Relaxed point defects in GaAlB2O6 (Cc)

Each is one defect in a periodic cell, named by the atoms that it adds and removes. Nearby atoms may have rearranged, and its site needn't be the most stable one. Unless it was free, the lattice is the bulk crystal's, which may come from another functional.

One O vacancy (Al8B16Ga8O47), relaxed in r2SCAN:
79
Lattice="5.0438 -8.7091 0.5842 0 -17.4182 0 5.7906 0 -9.1926" pbc="T T T"
O 7.967 -6.956 -8.376
O 7.858 -15.501 -8.315
O 10.411 -20.131 -8.028
O 10.393 -11.388 -7.985
Ga 6.511 -14.13 -7.922
B 6.413 -11.923 -7.865
Ga 6.528 -5.828 -7.915
B 6.529 -2.906 -7.852
O 7.071 -4.112 -7.738
Ga 8.998 -18.871 -7.597
B 8.996 -15.87 -7.602
B 9.093 -7.27 -7.592
O 9.45 -17.123 -7.509
Ga 8.964 -10.248 -7.534
O 9.49 -8.531 -7.442
O 7.128 -19.207 -7.255
O 7.171 -11.037 -7.132
O 9.697 -14.824 -6.976
O 9.737 -23.633 -6.948
O 3.95 -10.589 -6.231
O 3.967 -1.862 -6.163
O 6.517 -6.316 -5.965
O 6.533 -14.839 -5.857
O 4.309 -12.91 -5.769
Al 4.738 -14.603 -5.655
O 4.329 -4.179 -5.739
B 4.647 -11.644 -5.62
O 6.886 -8.638 -5.571
Al 4.769 -5.86 -5.65
B 4.708 -2.922 -5.623
O 6.797 -17.187 -5.441
B 7.222 -15.931 -5.356
B 7.25 -7.37 -5.403
Al 7.231 -18.86 -5.336
O 3.341 -15.708 -5.261
Al 7.223 -10.312 -5.273
O 3.386 -6.944 -5.275
O 5.872 -19.98 -4.947
O 5.756 -11.266 -4.855
O 5.039 -6.056 -3.76
O 4.972 -14.778 -3.727
O 7.524 -19.102 -3.434
O 7.489 -10.441 -3.405
B 3.615 -18.888 -3.269
Ga 3.578 -15.959 -3.285
B 3.619 -10.142 -3.253
Ga 3.611 -7.228 -3.331
O 4.176 -8.939 -3.17
O 4.126 -17.673 -3.135
B 6.177 -23.219 -2.996
Ga 6.121 -20.292 -3
B 6.129 -14.52 -2.987
O 6.69 -21.998 -2.864
Ga 6.048 -11.585 -2.93
O 6.61 -13.292 -2.81
O 4.242 -19.989 -2.673
O 4.183 -11.236 -2.574
O 6.774 -24.314 -2.358
O 6.78 -15.615 -2.397
O 1.035 -11.181 -1.614
O 1.032 -2.41 -1.569
O 3.624 -6.831 -1.377
O 3.588 -15.53 -1.312
O 1.422 -8.882 -1.124
Al 1.858 -7.203 -1.057
B 1.778 -18.789 -0.992
O 1.398 -17.53 -1.034
Al 1.804 -15.843 -0.986
B 1.76 -10.15 -1.004
O 3.812 -21.937 -0.857
B 4.293 -23.168 -0.787
Al 4.308 -20.288 -0.767
O 3.907 -13.235 -0.778
B 4.318 -14.491 -0.735
Al 4.315 -11.557 -0.678
O 0.461 -6.131 -0.669
O 2.966 -19.172 -0.348
O 2.882 -10.54 -0.267
O 5.476 -23.435 -0.119
